Relaxed crystal structures

AgEuSeF (P4/nmm), relaxed in r2SCAN:
{"group": "P4/nmm", "origin": 2, "cell": {"a": 4.115, "c": 9.316}, "sites": [["Ag", "2a", 0.75, 0.25, 0], ["Eu", "2c", 0.25, 0.25, 0.3475], ["Se", "2c", 0.25, 0.25, 0.7975], ["F", "2b", 0.75, 0.25, 0.5]]}

SrHgAsF (P4/nmm), relaxed in r2SCAN:
{"group": "P4/nmm", "origin": 2, "cell": {"a": 4.323, "c": 9.091}, "sites": [["Hg", "2a", 0.75, 0.25, 0], ["Sr", "2c", 0.25, 0.25, 0.3572], ["As", "2c", 0.25, 0.25, 0.8029], ["F", "2b", 0.75, 0.25, 0.5]]}

SrPtSbF (P4/nmm), relaxed in r2SCAN:
{"group": "P4/nmm", "origin": 2, "cell": {"a": 4.49, "c": 8.37}, "sites": [["Pt", "2a", 0.75, 0.25, 0], ["Sr", "2c", 0.25, 0.25, 0.353], ["Sb", "2c", 0.25, 0.25, 0.8334], ["F", "2b", 0.75, 0.25, 0.5]]}

SrAuTeF (P4/nmm), relaxed in r2SCAN:
{"group": "P4/nmm", "origin": 2, "cell": {"a": 4.324, "c": 9.563}, "sites": [["Au", "2a", 0.75, 0.25, 0], ["Sr", "2c", 0.25, 0.25, 0.362], ["Te", "2c", 0.25, 0.25, 0.8002], ["F", "2b", 0.75, 0.25, 0.5]]}

BaPtBiF (P4/nmm), relaxed in r2SCAN:
{"group": "P4/nmm", "origin": 2, "cell": {"a": 4.791, "c": 8.449}, "sites": [["Pt", "2a", 0.75, 0.25, 0], ["Ba", "2c", 0.25, 0.25, 0.347], ["Bi", "2c", 0.25, 0.25, 0.8451], ["F", "2b", 0.75, 0.25, 0.5]]}

YAuAs2 (P4/nmm), no spin, relaxed in r2SCAN:
{"group": "P4/nmm", "origin": 2, "cell": {"a": 3.992, "c": 10.248}, "sites": [["Au", "2a", 0.75, 0.25, 0], ["Y", "2c", 0.25, 0.25, 0.2706], ["As", "2c", 0.25, 0.25, 0.8102], ["As", "2b", 0.75, 0.25, 0.5]]}

LiSrBiS (P4/nmm), no spin, relaxed in r2SCAN:
{"group": "P4/nmm", "origin": 2, "cell": {"a": 4.366, "c": 10.571}, "sites": [["Li", "2a", 0.75, 0.25, 0], ["Sr", "2c", 0.25, 0.25, 0.2439], ["S", "2c", 0.25, 0.25, 0.8847], ["Bi", "2b", 0.75, 0.25, 0.5]]}

BaHgBiF (P4/nmm), relaxed in r2SCAN:
{"group": "P4/nmm", "origin": 2, "cell": {"a": 4.765, "c": 9.477}, "sites": [["Hg", "2a", 0.75, 0.25, 0], ["Ba", "2c", 0.25, 0.25, 0.3625], ["Bi", "2c", 0.25, 0.25, 0.8041], ["F", "2b", 0.75, 0.25, 0.5]]}

LaAuAs2 (P4/nmm), relaxed in r2SCAN:
{"group": "P4/nmm", "origin": 2, "cell": {"a": 4.135, "c": 10.547}, "sites": [["Au", "2a", 0.75, 0.25, 0], ["La", "2c", 0.25, 0.25, 0.2661], ["As", "2c", 0.25, 0.25, 0.8286], ["As", "2b", 0.75, 0.25, 0.5]]}

BaHgAsF (P4/nmm), relaxed in r2SCAN:
{"group": "P4/nmm", "origin": 2, "cell": {"a": 4.471, "c": 9.381}, "sites": [["Hg", "2a", 0.75, 0.25, 0], ["Ba", "2c", 0.25, 0.25, 0.3456], ["As", "2c", 0.25, 0.25, 0.8173], ["F", "2b", 0.75, 0.25, 0.5]]}
